Relaxed structures from a DFT study of these cases:
- HfCl4 adsorbed on a full inhibitor layer of 2,2,6,6-tetramethyl-3,5-heptanedione (enol) (bound by Hthd + OH* → C11H19O2* + H2O; 1.4 per nm²) on amorphous SiO2 with 4.1 OH per nm²
- the reaction O-H* + HfCl4 → O-HfCl3* + HCl at a full inhibitor layer of 2,2,6,6-tetramethyl-3,5-heptanedione (enol) (bound by Hthd + OH* → C11H19O2* + H2O; 1.4 per nm²) on amorphous SiO2 with 4.1 OH per nm²
- the reaction [C11H19O2]* + HfCl4 → Cl* + [C11H19O2]HfCl3 at a full inhibitor layer of 2,2,6,6-tetramethyl-3,5-heptanedione (enol) (bound by Hthd + OH* → C11H19O2* + H2O; 1.4 per nm²) on amorphous SiO2 with 4.1 OH per nm²
- HfCl4 adsorbed on a full inhibitor layer of 2,2,6,6-tetramethyl-3,5-heptanedione (enol) (bound by Hthd + OH* → C11H19O2* + H2O; 1.4 per nm²), less one molecule per cell, on amorphous SiO2 with 4.1 OH per nm²
- the reaction O-H* + HfCl4 → O-HfCl3* + HCl at a full inhibitor layer of 2,2,6,6-tetramethyl-3,5-heptanedione (enol) (bound by Hthd + OH* → C11H19O2* + H2O; 1.4 per nm²), less one molecule per cell, on amorphous SiO2 with 4.1 OH per nm²

They can include metastable forms and reference structures, such as a clean host or a free molecule. Learned potentials proposed many of the starting structures, and made any amorphous part.

A slab (C11Cl4H30HfO61Si29), relaxed in r2SCAN+rVV10 with the first 34 atoms held:
136
Lattice="12.0481 0 0 -0.1842 12.0409 0 0 0 27.5" pbc="T T F"
H 6.495 8.504 6
H 1.397 2.37 6.221
H 5.891 4.253 6.189
H 11.44 11.547 6.235
O 0.269 11.591 6.618
O 0.771 2.226 6.933
O 8.161 3.645 7.092
H 10.633 4.226 7.212
Si 6.606 3.958 7.436
Si 6.571 8.685 7.449
Si 0.771 0.764 7.654
O 7.192 10.182 7.743
H 2.94 4.14 7.884
Si 9.444 3.98 8.027
O 5.941 2.668 8.148
O 7.549 7.546 8.092
O 5.076 8.57 8.086
O 2.237 0.405 8.21
O 6.488 5.182 8.481
O 9.145 0.083 8.704
O 11.695 0.874 8.784
O 9.067 5.368 8.81
O 3.884 10.753 8.875
O 9.703 2.679 8.951
Si 7.654 6.183 8.968
Si 7.948 10.878 9
Si 3.326 0.06 9.347
Si 10.2 1.178 9.301
Si 4.285 9.267 9.312
O 8.806 9.659 9.647
O 2.968 8.441 9.835
O 6.863 11.426 10.101
O 5.329 9.28 10.562
O 2.308 11.819 10.685
Si 2.984 4.289 9.337
O 3.013 5.887 9.464
O 4.478 1.155 9.658
Si 5.352 2.516 9.657
O 4.35 3.727 9.992
O 1.759 3.617 10.168
O 7.309 6.474 10.512
Si 2.859 7.02 10.57
O 6.539 2.641 10.763
O 10.307 1.058 10.899
Si 9.191 9.511 11.225
O 1.417 6.797 11.28
O 10.665 10.05 11.519
O 4.14 7.033 11.579
O 11.726 3.175 11.651
Si 1.286 3.297 11.694
O 9.008 7.996 11.748
Si 7.075 11.512 11.706
O 9.049 3.153 11.77
Si 7.685 7.087 11.944
Si 4.981 8.394 11.922
Si 10.423 2.266 11.991
Si 7.592 2.475 11.982
Si 2.013 0.295 12.134
O 7.881 0.89 12.116
O 8.152 10.385 12.108
O 2.019 1.929 12.211
O 0.321 11.853 12.358
O 6.412 7.925 12.535
O 1.677 4.578 12.654
Si 1.176 6.129 12.739
O 5.808 11.327 12.695
Si 11.417 10.649 12.823
O 4.014 9.24 12.899
O 8.038 5.904 12.981
O 11.701 6.169 13.319
O 0.267 9.39 13.327
O 2.746 11.599 13.254
O 10.588 1.667 13.442
O 7.023 2.913 13.444
O 1.93 7.188 13.735
O 10.392 11.241 13.932
Si 3.38 10.282 13.967
Si 1.15 8.5 14.348
Si 5.928 11.365 14.346
H 7.975 10.406 14.415
Si 8.582 5.668 14.474
Si 10.224 0.648 14.72
O 9.151 4.174 14.662
O 6.195 0.853 14.846
Si 7.306 2.029 14.787
H 2.476 1.446 14.9
H 6.42 6.117 14.899
Si 11.308 6.513 14.877
O 9.707 6.748 14.901
O 2.292 9.501 14.897
O 7.125 10.425 14.866
O 4.552 10.778 14.946
O 8.727 1.32 14.961
H 1.351 2.802 15.06
H 9.841 4.057 15.33
O 7.217 5.897 15.411
O 0.074 7.837 15.386
O 11.527 1.327 15.607
C 2.09 2.199 15.588
Cl 4.468 5.127 15.829
O 11.609 5.241 15.841
H 2.922 2.841 15.88
O 6.904 2.962 16.111
H 0.442 5.109 16.198
O 9.635 11.638 16.181
C 0.273 0.735 16.466
H 9.625 8.603 16.47
C 1.494 1.543 16.838
H 6.507 2.386 16.788
H 8.187 9.585 16.774
H 2.697 11.901 16.902
C 10.471 11.129 17.001
C 11.802 11.577 17.059
C 9.046 9.109 17.242
Hf 6.418 4.951 17.273
H 0.179 3.21 17.365
C 2.564 0.697 17.527
H 3.437 1.325 17.716
H 0.447 11.115 17.739
C 0.997 2.638 17.806
Cl 8.742 4.892 17.832
H 8.689 8.354 17.945
H 1.828 3.31 18.034
C 9.911 10.129 17.991
H 11.687 8.871 18.094
H 8.234 11.45 18.425
H 2.229 0.31 18.491
Cl 5.944 6.888 18.472
H 0.641 2.205 18.742
Cl 5.553 3.303 18.748
C 11.007 9.399 18.766
C 9.027 10.932 18.964
H 10.542 8.658 19.417
H 11.588 10.073 19.399
H 9.612 11.666 19.524
H 8.569 10.242 19.675

A slab (C11Cl4H30HfO61Si29), relaxed in r2SCAN+rVV10 with the first 34 atoms held:
136
Lattice="12.0481 0 0 -0.1842 12.0409 0 0 0 27.5" pbc="T T F"
H 6.495 8.504 6
H 1.397 2.37 6.221
H 5.891 4.253 6.189
H 11.44 11.547 6.235
O 0.269 11.591 6.618
O 0.771 2.226 6.933
O 8.161 3.645 7.092
H 10.633 4.226 7.212
Si 6.606 3.958 7.436
Si 6.571 8.685 7.449
Si 0.771 0.764 7.654
O 7.192 10.182 7.743
H 2.94 4.14 7.884
Si 9.444 3.98 8.027
O 5.941 2.668 8.148
O 7.549 7.546 8.092
O 5.076 8.57 8.086
O 2.237 0.405 8.21
O 6.488 5.182 8.481
O 9.145 0.083 8.704
O 11.695 0.874 8.784
O 9.067 5.368 8.81
O 3.884 10.753 8.875
O 9.703 2.679 8.951
Si 7.654 6.183 8.968
Si 7.948 10.878 9
Si 3.326 0.06 9.347
Si 10.2 1.178 9.301
Si 4.285 9.267 9.312
O 8.806 9.659 9.647
O 2.968 8.441 9.835
O 6.863 11.426 10.101
O 5.329 9.28 10.562
O 2.308 11.819 10.685
Si 2.994 4.292 9.342
O 2.999 5.888 9.48
O 4.479 1.159 9.664
Si 5.36 2.517 9.659
O 4.367 3.735 9.992
O 1.781 3.606 10.18
O 7.293 6.479 10.506
Si 2.852 7.025 10.589
O 6.57 2.647 10.752
O 10.304 1.045 10.9
Si 9.206 9.501 11.218
O 1.421 6.796 11.321
O 10.688 10.035 11.488
O 11.749 3.152 11.648
O 4.144 7.036 11.582
Si 1.314 3.297 11.709
O 9.016 7.982 11.723
Si 7.088 11.485 11.715
O 9.086 3.136 11.87
Si 7.67 7.109 11.93
Si 4.977 8.401 11.924
Si 10.47 2.228 11.996
Si 7.602 2.451 11.98
Si 2.027 0.3 12.136
O 7.896 0.875 12.1
O 8.18 10.379 12.094
O 2.041 1.932 12.236
O 0.325 11.87 12.329
O 6.418 7.966 12.526
O 1.675 4.574 12.673
O 5.843 11.308 12.736
Si 1.175 6.125 12.785
Si 11.455 10.633 12.781
O 4.001 9.245 12.89
O 7.999 5.923 12.969
O 2.757 11.603 13.25
O 0.341 9.396 13.256
O 7.041 2.884 13.446
O 11.701 6.152 13.374
O 10.647 1.666 13.469
O 1.935 7.184 13.772
H 9.351 3.809 13.876
O 10.437 11.214 13.903
Si 3.38 10.285 13.966
Si 1.161 8.515 14.342
Si 5.939 11.363 14.389
Si 8.557 5.779 14.464
Si 10.228 0.586 14.684
O 9.227 4.319 14.689
Si 7.302 1.998 14.787
O 9.656 6.91 14.816
O 6.174 0.862 14.886
O 8.741 1.304 14.912
Si 11.256 6.6 14.901
O 2.294 9.516 14.905
O 7.158 10.464 14.917
O 4.558 10.758 14.947
Cl 4.551 4.267 15.128
H 2.031 1.227 15.173
H 7.949 10.834 15.344
O 0.033 7.931 15.357
O 7.3 5.941 15.528
O 11.48 1.163 15.677
H 7.031 6.851 15.732
H 0.834 3.215 16.033
H 11.075 4.666 15.958
O 11.592 5.476 16.006
O 7.143 2.999 16.109
O 9.444 11.49 16.075
C 2.31 0.961 16.193
H 8.654 9.008 16.336
H 2.286 11.924 16.254
H 3.25 1.464 16.429
H 7.958 3.072 16.638
C 11.997 0.732 16.805
Hf 5.956 4.71 16.985
C 1.052 2.937 17.063
H 10.138 8.442 17.112
C 1.233 1.42 17.194
C 10.009 11.188 17.183
C 9.152 8.872 17.295
H 1.979 3.433 17.354
Cl 5.286 6.922 17.487
H 7.295 10.913 17.455
C 11.224 11.778 17.555
H 0.253 3.305 17.711
H 8.574 8.163 17.892
C 9.275 10.197 18.065
Cl 8.046 4.67 18.26
C 7.878 10.771 18.363
H 11.685 11.49 18.481
C 1.675 1.065 18.613
Cl 4.72 3.515 18.566
H 1.895 0.001 18.719
H 2.59 1.612 18.838
H 7.95 11.725 18.89
H 7.339 10.069 19.001
H 10.994 9.51 19.221
H 0.923 1.348 19.353
C 10.004 9.938 19.383
H 9.428 9.219 19.966
H 10.103 10.846 19.981

A slab (C11H30O61Si29), relaxed in r2SCAN+rVV10 with the first 34 atoms held:
131
Lattice="12.0481 0 0 -0.1842 12.0409 0 0 0 27.5" pbc="T T F"
H 6.495 8.504 6
H 1.397 2.37 6.221
H 5.891 4.253 6.189
H 11.44 11.547 6.235
O 0.269 11.591 6.618
O 0.771 2.226 6.933
O 8.161 3.645 7.092
H 10.633 4.226 7.212
Si 6.606 3.958 7.436
Si 6.571 8.685 7.449
Si 0.771 0.764 7.654
O 7.192 10.182 7.743
H 2.94 4.14 7.884
Si 9.444 3.98 8.027
O 5.941 2.668 8.148
O 7.549 7.546 8.092
O 5.076 8.57 8.086
O 2.237 0.405 8.21
O 6.488 5.182 8.481
O 9.145 0.083 8.704
O 11.695 0.874 8.784
O 9.067 5.368 8.81
O 3.884 10.753 8.875
O 9.703 2.679 8.951
Si 7.654 6.183 8.968
Si 7.948 10.878 9
Si 3.326 0.06 9.347
Si 10.2 1.178 9.301
Si 4.285 9.267 9.312
O 8.806 9.659 9.647
O 2.968 8.441 9.835
O 6.863 11.426 10.101
O 5.329 9.28 10.562
O 2.308 11.819 10.685
Si 2.997 4.289 9.334
O 3.022 5.887 9.453
O 4.475 1.157 9.661
Si 5.362 2.513 9.665
O 4.36 3.728 9.993
O 1.772 3.618 10.17
O 7.324 6.423 10.538
Si 2.863 7.016 10.563
O 6.536 2.635 10.786
O 10.318 1.056 10.899
Si 9.208 9.488 11.215
O 1.418 6.781 11.268
O 10.695 10.006 11.503
O 11.722 3.186 11.631
O 4.14 7.028 11.575
Si 1.284 3.294 11.685
O 9.011 7.969 11.711
Si 7.102 11.483 11.713
O 9.048 3.15 11.792
Si 4.965 8.403 11.909
Si 10.425 2.272 11.976
Si 7.593 2.453 12.008
Si 7.664 7.099 11.958
Si 2.02 0.289 12.135
O 7.897 0.871 12.092
O 8.196 10.378 12.095
O 2.001 1.923 12.217
O 0.34 11.815 12.352
O 6.413 8.008 12.488
O 1.662 4.566 12.666
Si 1.175 6.124 12.73
O 5.862 11.27 12.74
Si 11.44 10.604 12.806
O 3.964 9.243 12.857
O 7.945 6.075 13.176
O 11.697 6.169 13.307
O 0.274 9.344 13.334
O 2.759 11.617 13.27
O 10.621 1.69 13.438
O 7.065 2.849 13.486
O 1.957 7.168 13.713
O 10.436 11.227 13.914
Si 3.378 10.275 13.954
Si 1.179 8.466 14.349
Si 5.954 11.326 14.388
Si 10.234 0.621 14.658
Si 8.221 6.519 14.724
Si 11.185 6.622 14.794
O 9.7 7.221 14.762
O 6.195 0.798 14.903
O 8.725 1.191 14.909
H 2.472 1.428 14.913
Si 7.306 1.979 14.861
O 2.3 9.489 14.897
O 7.154 10.378 14.934
O 4.569 10.707 14.938
H 1.294 2.736 15.026
H 7.073 8.438 15.081
O 7.112 7.5 15.334
H 7.95 10.764 15.33
O 0.136 7.774 15.398
O 11.477 1.288 15.629
C 2.047 2.176 15.582
H 11.705 4.566 15.569
O 8.294 5.199 15.677
O 11.124 5.306 15.769
H 2.85 2.856 15.871
H 9.203 4.96 15.916
H 7.368 3.823 16.064
O 7.067 2.898 16.151
O 9.626 11.498 16.172
C 0.237 0.698 16.475
H 9.024 8.755 16.631
C 1.458 1.519 16.835
H 2.654 11.871 16.895
C 10.466 11.046 17.011
C 11.786 11.542 17.07
H 0.173 3.214 17.36
H 7.912 9.921 17.357
C 2.54 0.678 17.515
C 8.773 9.283 17.55
H 3.424 1.298 17.672
H 11.488 8.561 17.671
C 0.964 2.609 17.807
H 0.44 11.099 17.754
H 1.798 3.265 18.064
C 9.969 10.077 18.069
H 8.476 8.542 18.294
H 2.221 0.306 18.49
C 11.069 9.108 18.517
H 0.574 2.168 18.727
H 11.88 9.612 19.044
H 8.755 11.658 18.962
H 10.635 8.385 19.21
C 9.529 10.95 19.262
H 10.37 11.506 19.68
H 9.121 10.303 20.042

A slab (C11H30O61Si29), relaxed in r2SCAN+rVV10 with the first 34 atoms held:
131
Lattice="12.0481 0 0 -0.1842 12.0409 0 0 0 27.5" pbc="T T F"
H 6.495 8.504 6
H 1.397 2.37 6.221
H 5.891 4.253 6.189
H 11.44 11.547 6.235
O 0.269 11.591 6.618
O 0.771 2.226 6.933
O 8.161 3.645 7.092
H 10.633 4.226 7.212
Si 6.606 3.958 7.436
Si 6.571 8.685 7.449
Si 0.771 0.764 7.654
O 7.192 10.182 7.743
H 2.94 4.14 7.884
Si 9.444 3.98 8.027
O 5.941 2.668 8.148
O 7.549 7.546 8.092
O 5.076 8.57 8.086
O 2.237 0.405 8.21
O 6.488 5.182 8.481
O 9.145 0.083 8.704
O 11.695 0.874 8.784
O 9.067 5.368 8.81
O 3.884 10.753 8.875
O 9.703 2.679 8.951
Si 7.654 6.183 8.968
Si 7.948 10.878 9
Si 3.326 0.06 9.347
Si 10.2 1.178 9.301
Si 4.285 9.267 9.312
O 8.806 9.659 9.647
O 2.968 8.441 9.835
O 6.863 11.426 10.101
O 5.329 9.28 10.562
O 2.308 11.819 10.685
Si 2.999 4.29 9.336
O 3.023 5.887 9.464
O 4.479 1.156 9.663
Si 5.362 2.514 9.661
O 4.363 3.727 9.996
O 1.776 3.612 10.166
O 7.304 6.471 10.515
Si 2.861 7.02 10.571
O 6.562 2.646 10.758
O 10.303 1.047 10.898
Si 9.201 9.499 11.221
O 1.42 6.788 11.277
O 10.681 10.033 11.505
O 11.734 3.168 11.624
O 4.142 7.034 11.58
Si 1.299 3.297 11.688
O 9.013 7.981 11.729
Si 7.085 11.484 11.718
O 9.067 3.14 11.867
Si 7.668 7.107 11.945
Si 4.973 8.403 11.919
Si 10.456 2.241 11.982
Si 7.582 2.448 12.001
Si 2.015 0.295 12.132
O 7.889 0.874 12.089
O 8.175 10.376 12.097
O 2.019 1.929 12.22
O 0.321 11.851 12.336
O 6.408 7.969 12.527
O 1.673 4.573 12.655
Si 1.17 6.126 12.739
O 5.848 11.291 12.748
Si 11.433 10.634 12.804
O 3.986 9.243 12.88
O 7.97 5.953 13.023
O 11.693 6.174 13.303
O 0.293 9.385 13.309
O 2.741 11.604 13.26
O 10.648 1.684 13.451
O 7.015 2.887 13.454
O 1.937 7.179 13.73
H 9.32 3.785 13.754
O 10.427 11.239 13.923
Si 3.373 10.28 13.961
Si 1.154 8.488 14.343
Si 5.937 11.37 14.403
Si 8.578 5.725 14.494
O 9.324 4.283 14.584
Si 10.197 0.629 14.672
Si 7.269 2.035 14.849
O 6.157 0.86 14.887
O 8.7 1.278 14.857
Si 11.287 6.525 14.864
O 9.696 6.844 14.862
O 2.291 9.495 14.899
O 4.548 10.747 14.947
H 2.376 1.206 15.044
O 7.142 10.47 14.976
H 1.36 2.653 15.173
O 0.077 7.835 15.376
H 7.93 10.88 15.364
O 7.41 5.702 15.631
H 6.73 6.378 15.615
O 11.454 1.253 15.657
C 2.038 1.996 15.715
H 11.165 4.505 15.67
O 11.679 5.302 15.853
H 2.914 2.574 16.013
O 7.015 2.959 16.136
H 7.125 3.918 16.057
O 9.485 11.565 16.12
H 8.666 9.033 16.386
C 0.106 0.677 16.598
C 1.378 1.407 16.968
H 10.2 8.399 16.989
C 10.203 11.142 17.087
H 2.422 11.648 17.082
C 9.262 8.868 17.282
C 11.514 11.604 17.274
H 0.263 3.234 17.424
H 7.528 10.965 17.636
C 2.374 0.49 17.681
H 3.303 1.039 17.839
C 0.959 2.552 17.912
H 8.721 8.18 17.936
C 9.527 10.177 18.042
H 0.069 11.19 18.061
H 1.847 3.122 18.19
C 8.196 10.809 18.483
H 2.013 0.168 18.659
H 0.497 2.163 18.822
H 11.317 9.381 19.005
H 8.358 11.77 18.976
H 7.703 10.14 19.189
C 10.38 9.874 19.273
H 10.607 10.775 19.846
H 9.829 9.194 19.924

A slab (C11Cl4H30HfO61Si29), relaxed in r2SCAN+rVV10 with the first 34 atoms held:
136
Lattice="12.0481 0 0 -0.1842 12.0409 0 0 0 27.5" pbc="T T F"
H 6.495 8.504 6
H 1.397 2.37 6.221
H 5.891 4.253 6.189
H 11.44 11.547 6.235
O 0.269 11.591 6.618
O 0.771 2.226 6.933
O 8.161 3.645 7.092
H 10.633 4.226 7.212
Si 6.606 3.958 7.436
Si 6.571 8.685 7.449
Si 0.771 0.764 7.654
O 7.192 10.182 7.743
H 2.94 4.14 7.884
Si 9.444 3.98 8.027
O 5.941 2.668 8.148
O 7.549 7.546 8.092
O 5.076 8.57 8.086
O 2.237 0.405 8.21
O 6.488 5.182 8.481
O 9.145 0.083 8.704
O 11.695 0.874 8.784
O 9.067 5.368 8.81
O 3.884 10.753 8.875
O 9.703 2.679 8.951
Si 7.654 6.183 8.968
Si 7.948 10.878 9
Si 3.326 0.06 9.347
Si 10.2 1.178 9.301
Si 4.285 9.267 9.312
O 8.806 9.659 9.647
O 2.968 8.441 9.835
O 6.863 11.426 10.101
O 5.329 9.28 10.562
O 2.308 11.819 10.685
Si 3.001 4.291 9.337
O 3.026 5.888 9.469
O 4.479 1.156 9.662
Si 5.361 2.512 9.656
O 4.367 3.728 9.997
O 1.78 3.609 10.166
O 7.307 6.465 10.518
Si 2.859 7.021 10.576
O 6.578 2.642 10.734
O 10.313 1.049 10.897
Si 9.199 9.5 11.223
O 1.419 6.781 11.284
O 10.677 10.034 11.516
O 11.749 3.171 11.638
O 4.138 7.041 11.587
Si 1.315 3.298 11.695
O 9.012 7.98 11.732
Si 7.087 11.491 11.717
O 9.084 3.146 11.857
Si 7.663 7.113 11.944
Si 4.972 8.407 11.924
Si 10.472 2.239 11.984
Si 7.6 2.451 11.97
Si 2.016 0.294 12.134
O 7.91 0.878 12.084
O 8.165 10.372 12.096
O 2.029 1.926 12.219
O 0.322 11.851 12.343
O 6.411 7.975 12.523
O 1.708 4.572 12.654
O 5.846 11.333 12.747
Si 1.197 6.121 12.754
Si 11.428 10.638 12.816
O 4.003 9.26 12.889
O 7.968 5.958 13.028
O 0.286 9.391 13.328
O 2.746 11.61 13.259
O 7.013 2.902 13.411
O 11.732 6.131 13.355
O 10.642 1.682 13.453
H 9.348 3.8 13.697
O 1.954 7.199 13.723
O 10.415 11.244 13.927
Si 3.385 10.295 13.969
Si 1.17 8.5 14.35
Si 5.937 11.413 14.402
O 9.315 4.27 14.545
Si 8.635 5.731 14.462
Si 10.203 0.636 14.688
Si 7.283 2.067 14.801
O 6.156 0.913 14.885
O 8.715 1.344 14.885
Si 11.336 6.509 14.91
O 9.738 6.837 14.869
O 2.303 9.51 14.904
O 4.556 10.785 14.95
H 2.308 1.264 14.99
O 7.162 10.536 14.955
Cl 4.31 5.113 15.208
H 1.366 2.73 15.311
O 0.109 7.837 15.392
H 7.927 10.936 15.4
O 11.491 1.226 15.644
O 7.479 5.848 15.66
C 2.037 1.994 15.753
H 11.167 4.535 15.918
O 7.07 3.111 16.024
O 11.705 5.335 15.952
H 2.947 2.505 16.065
O 9.456 11.599 16.118
H 7.573 6.636 16.219
H 8.666 9.045 16.318
C 0.109 0.647 16.607
Hf 5.943 4.538 16.74
H 10.215 8.44 16.924
H 2.354 11.482 16.896
C 1.413 1.313 16.975
H 8.624 3.054 17.004
C 10.162 11.155 17.093
C 9.258 8.87 17.217
C 11.472 11.598 17.295
C 2.404 0.298 17.558
H 0.432 3.154 17.625
H 7.478 10.962 17.597
H 3.371 0.786 17.68
Cl 9.589 3.202 17.866
H 8.734 8.153 17.854
C 1.08 2.382 18.037
C 9.476 10.166 18.014
H 0.013 11.174 18.087
Cl 4.767 3.207 18.259
Cl 6.465 6.22 18.349
H 2.01 2.851 18.359
C 8.127 10.759 18.448
H 1.911 11.977 18.54
H 0.589 1.94 18.906
H 11.256 9.372 19.002
H 8.276 11.686 19.004
H 7.619 10.044 19.099
C 10.309 9.851 19.256
H 10.511 10.747 19.846
H 9.751 9.156 19.885

A slab (C11Cl3H29HfO61Si29), relaxed in r2SCAN+rVV10 with the first 34 atoms held:
134
Lattice="12.0481 0 0 -0.1842 12.0409 0 0 0 27.5" pbc="T T F"
H 6.495 8.504 6
H 1.397 2.37 6.221
H 5.891 4.253 6.189
H 11.44 11.547 6.235
O 0.269 11.591 6.618
O 0.771 2.226 6.933
O 8.161 3.645 7.092
H 10.633 4.226 7.212
Si 6.606 3.958 7.436
Si 6.571 8.685 7.449
Si 0.771 0.764 7.654
O 7.192 10.182 7.743
H 2.94 4.14 7.884
Si 9.444 3.98 8.027
O 5.941 2.668 8.148
O 7.549 7.546 8.092
O 5.076 8.57 8.086
O 2.237 0.405 8.21
O 6.488 5.182 8.481
O 9.145 0.083 8.704
O 11.695 0.874 8.784
O 9.067 5.368 8.81
O 3.884 10.753 8.875
O 9.703 2.679 8.951
Si 7.654 6.183 8.968
Si 7.948 10.878 9
Si 3.326 0.06 9.347
Si 10.2 1.178 9.301
Si 4.285 9.267 9.312
O 8.806 9.659 9.647
O 2.968 8.441 9.835
O 6.863 11.426 10.101
O 5.329 9.28 10.562
O 2.308 11.819 10.685
Si 3.004 4.29 9.337
O 3.035 5.888 9.462
O 4.479 1.155 9.662
Si 5.363 2.511 9.657
O 4.369 3.726 9.998
O 1.782 3.612 10.167
O 7.304 6.465 10.517
Si 2.865 7.019 10.57
O 6.578 2.638 10.736
O 10.313 1.05 10.898
Si 9.195 9.497 11.224
O 1.422 6.777 11.272
O 10.672 10.032 11.523
O 11.747 3.173 11.632
O 4.14 7.039 11.584
Si 1.313 3.298 11.693
O 9.009 7.976 11.732
Si 7.085 11.489 11.717
O 9.08 3.144 11.863
Si 7.657 7.111 11.945
Si 4.971 8.407 11.924
Si 10.471 2.242 11.984
Si 7.596 2.446 11.977
Si 2.014 0.292 12.135
O 7.912 0.874 12.082
O 8.16 10.368 12.097
O 2.023 1.924 12.218
O 0.321 11.845 12.341
O 6.409 7.978 12.523
O 1.699 4.571 12.655
Si 1.194 6.123 12.742
O 5.842 11.331 12.745
Si 11.425 10.637 12.822
O 3.998 9.257 12.887
O 7.952 5.955 13.031
O 11.721 6.147 13.323
O 0.275 9.388 13.341
O 2.743 11.605 13.259
O 7.009 2.896 13.416
O 10.652 1.687 13.453
H 9.314 3.808 13.684
O 1.949 7.197 13.716
O 10.415 11.252 13.931
Si 3.383 10.29 13.97
Si 1.168 8.493 14.353
Si 5.934 11.41 14.401
O 9.312 4.276 14.534
Si 8.623 5.735 14.465
Si 10.192 0.644 14.683
Si 7.276 2.07 14.816
O 6.155 0.905 14.888
O 8.708 1.34 14.873
Si 11.327 6.509 14.881
O 9.732 6.846 14.851
O 2.301 9.503 14.904
O 4.553 10.78 14.949
O 7.157 10.525 14.95
H 2.35 1.172 15.067
H 1.373 2.642 15.233
Cl 4.336 5.278 15.423
O 0.11 7.818 15.394
H 7.923 10.93 15.39
O 11.441 1.254 15.674
H 11.207 4.474 15.688
O 7.485 5.865 15.675
C 2.033 1.953 15.759
O 11.678 5.293 15.886
O 7.038 3.106 16.027
H 2.92 2.504 16.073
O 9.44 11.592 16.116
H 7.629 6.634 16.248
H 8.66 9.028 16.321
C 0.079 0.655 16.615
Hf 6.016 4.514 16.838
H 10.207 8.424 16.933
C 1.362 1.351 16.998
C 10.151 11.141 17.081
H 2.344 11.548 17.078
C 9.25 8.857 17.223
C 11.465 11.58 17.274
H 0.3 3.202 17.486
H 7.454 10.91 17.582
C 2.335 0.392 17.689
H 3.282 0.907 17.845
H 8.726 8.144 17.865
C 0.97 2.488 17.965
C 9.466 10.16 18.011
H 0.013 11.148 18.057
H 1.875 3.02 18.261
Cl 4.774 3.206 18.337
C 8.113 10.753 18.435
Cl 6.843 5.994 18.523
H 1.974 0.071 18.668
H 0.487 2.094 18.862
H 11.244 9.367 19.002
H 8.245 11.706 18.952
H 7.621 10.058 19.118
C 10.3 9.853 19.254
H 10.51 10.753 19.834
H 9.741 9.166 19.892
